Relaxed structures from a DFT study of gaseous 1,3-C4H6; name: 1,3-butadiene

They can include metastable forms and fragments. An ion may have rearranged or come apart. Learned potentials proposed many of the starting structures.

The neutral form of the molecule with SMILES C=CC=C (4 C and 6 H atoms, singlet), relaxed in ωB97X-D3(BJ):
10
pbc="F F F"
C -1.675 0.16 0.746
C -0.662 0.295 -0.105
C 0.661 -0.295 0.105
C 1.675 -0.159 -0.746
H -1.567 -0.409 1.665
H -2.642 0.611 0.555
H -0.795 0.87 -1.019
H 0.794 -0.873 1.017
H 1.569 0.416 -1.661
H 2.641 -0.615 -0.557

The cation of the molecule with SMILES C=CC=C (4 C and 6 H atoms, charge +1, doublet), relaxed in ωB97X-D3(BJ):
10
pbc="F F F"
C 1.303 1.23 0.437
C 0.325 0.559 -0.272
C -0.325 -0.559 0.272
C -1.303 -1.23 -0.437
H 1.807 2.096 0.019
H 1.592 0.906 1.433
H 0.052 0.901 -1.267
H -0.053 -0.901 1.267
H -1.591 -0.907 -1.433
H -1.808 -2.095 -0.019

The neutral form of the molecule with SMILES [CH]=CC=C (4 C and 5 H atoms, doublet), relaxed in ωB97X-D3(BJ):
9
pbc="F F F"
C 1.98 0.48 -0.225
C 0.854 -0.09 0.131
C -0.483 0.342 -0.293
C -1.602 -0.266 0.09
H 3.037 0.343 -0.048
H 0.893 -0.959 0.796
H -0.525 1.203 -0.955
H -2.575 0.076 -0.244
H -1.579 -1.129 0.749

The cation of the molecule with SMILES [CH]=CC=C (4 C and 5 H atoms, charge +1, singlet), relaxed in ωB97X-D3(BJ):
9
pbc="F F F"
C 1.726 0.391 0.574
C 0.625 0.254 -0.053
C -0.558 0.108 -0.731
C -1.571 -0.542 -0.091
H 1.902 1.267 1.199
H 2.508 -0.365 0.492
H -0.659 0.505 -1.736
H -2.535 -0.69 -0.57
H -1.439 -0.928 0.916

The anion of the molecule with SMILES [CH]=CC=C (4 C and 5 H atoms, charge -1, singlet), relaxed in ωB97X-D3(BJ):
9
pbc="F F F"
C 1.999 0.604 -0.326
C 0.9 -0.067 0.108
C -0.45 0.331 -0.278
C -1.609 -0.247 0.083
H 2.902 0.113 0.101
H 0.925 -0.95 0.773
H -0.474 1.202 -0.935
H -2.568 0.13 -0.262
H -1.625 -1.117 0.736

The neutral form of the molecule with SMILES C=[C]C=C (4 C and 5 H atoms, doublet), relaxed in ωB97X-D3(BJ):
9
pbc="F F F"
C 1.495 -0.021 -1.195
C 0.658 0.027 -0.203
C -0.212 0.076 0.826
C -1.592 -0.04 0.703
H 1.929 -0.962 -1.527
H 1.792 0.877 -1.732
H 0.214 0.217 1.818
H -2.229 0.007 1.576
H -2.054 -0.18 -0.267

The anion of the molecule with SMILES C=[C]C=C (4 C and 5 H atoms, charge -1, singlet), relaxed in ωB97X-D3(BJ):
9
pbc="F F F"
C 1.341 0.089 -1.146
C 0.633 0.834 -0.29
C -0.175 0.275 0.744
C -1.435 -0.23 0.684
H 1.362 -1.016 -1.111
H 1.942 0.525 -1.949
H 0.27 0.339 1.744
H -1.967 -0.528 1.584
H -1.972 -0.287 -0.259
